Relaxed surfaces of Sr3Sc4O9 (R3)

Miller indices refer to the conventional cell with roughly a = 5.7 Å, c = 23.6 Å. A slab's termination, or an adsorbate's site, needn't be the most stable one. Unless it was free, the lattice is the bulk crystal's, which may come from another functional.

A (10-17) slab (72 O, 32 Sc and 24 Sr atoms), relaxed in r2SCAN with the first 52 atoms held:
128
Lattice="11.3403 0 0 -2.8351 13.8998 0 0 0 26.52" pbc="T T F"
O 0.413 4.352 11.628
O 6.083 4.352 11.628
Sc 0 6.384 11.643
Sc 5.67 6.384 11.643
Sr 2.835 0.389 11.697
Sr 8.505 0.389 11.697
Sr 0 10.333 11.676
Sr 5.67 10.333 11.676
Sc 0 2.271 11.849
Sc 5.67 2.271 11.849
O 5.383 0.229 11.909
O 11.053 0.229 11.909
Sc 2.835 12.094 12.003
Sc 8.505 12.094 12.003
Sr 2.835 4.057 12.139
Sr 8.505 4.057 12.139
Sc 2.835 7.981 12.208
Sc 8.505 7.981 12.208
O 2.395 9.977 12.336
O 8.065 9.977 12.336
O 4.005 6.139 12.855
O 9.676 6.139 12.855
O 1.572 2.063 13.169
O 7.242 2.063 13.169
O 1.252 6.729 13.26
O 6.922 6.729 13.26
O 4.386 2.473 13.45
O 10.056 2.473 13.45
O -1.267 11.587 13.442
O 4.403 11.587 13.442
O 1.707 12.216 13.874
O 7.378 12.216 13.874
O 3.248 8.4 14.408
O 8.919 8.4 14.408
Sc 2.835 10.432 14.423
Sc 8.505 10.432 14.423
Sr 0 0.481 14.456
Sr 5.67 0.481 14.456
Sr 0 4.437 14.477
Sr 5.67 4.437 14.477
Sc 2.835 6.319 14.629
Sc 8.505 6.319 14.629
O 2.548 4.277 14.689
O 8.218 4.277 14.689
Sc 2.835 2.242 14.783
Sc 8.505 2.242 14.783
Sr 0 8.105 14.919
Sr 5.67 8.105 14.919
Sc 0 12.029 14.988
Sc 5.67 12.029 14.988
O 2.395 0.125 15.116
O 8.065 0.125 15.116
Sr 9.002 5.737 7.921
Sr 3.304 5.737 7.955
O 4.49 3.365 8.08
O 10.17 3.381 8.08
O 2.088 7.873 8.059
O 7.782 7.851 8.088
O 3.81 12.027 8.085
O 1.904 4.09 8.643
O 7.57 4.119 8.613
O 3.087 0.16 8.791
O 8.835 0.254 8.926
Sc 2.969 2.371 8.945
Sc 8.634 2.39 8.959
O -0.16 9.995 8.962
Sr 3.1 9.953 9.032
Sc 5.494 12.092 9.023
Sc 0.491 7.936 9.11
Sc 6.142 7.891 9.109
O 5.648 9.892 9.104
Sr 5.716 0.049 9.201
Sc 0.095 12.068 9.157
Sr 11.248 0.116 9.379
Sc 0.138 3.941 9.428
Sc 5.818 3.932 9.418
O -0.396 6.046 9.459
O 5.243 6.022 9.471
Sr 8.631 9.687 9.464
O 1.157 2.026 10.146
O 6.835 2.063 10.134
O 7.321 11.887 10.347
O 1.565 11.899 10.392
O 3.995 2.502 10.64
O 9.7 2.548 10.642
O -1.283 12.218 10.57
O 1.462 7.693 10.806
O 7.195 7.686 10.778
O 4.433 12.261 10.756
O -1.179 8.259 11.172
O 4.551 8.2 11.264
O 6.863 10.106 15.64
O 1.147 10.158 15.651
O -1.195 6.089 15.931
O 4.477 6.073 15.951
O -1.585 10.74 16.106
O 4.201 10.685 16.062
O 4.234 2.091 16.273
O 7.157 2.336 16.448
O 1.501 2.501 16.455
O 1.688 6.462 16.498
O 7.344 6.47 16.465
O 9.788 1.917 16.595
Sc 8.243 0.471 17.086
Sr 3.034 4.303 17.148
Sr 8.578 8.643 17.122
O 6.239 12.501 17.102
Sr 8.443 4.274 17.191
Sr 2.934 8.783 17.171
Sc 2.631 0.648 17.309
Sc 0.233 10.361 17.44
Sc 5.913 10.378 17.419
O 0.143 12.48 17.356
Sc -0.007 6.301 17.472
Sc 5.677 6.307 17.478
O -0.369 8.307 17.614
O 5.304 8.306 17.634
Sc 0.032 2.376 17.69
Sc 5.545 2.141 17.771
Sr 8.608 12.243 17.797
O 5.553 4.335 18.047
O -0.325 4.385 18.133
O 6.672 0.43 18.241
O 0.796 0.639 18.248
O 7.537 10.264 18.466
O 1.8 10.388 18.546
O 3.984 1.105 18.673
Sr 2.141 12.764 18.849
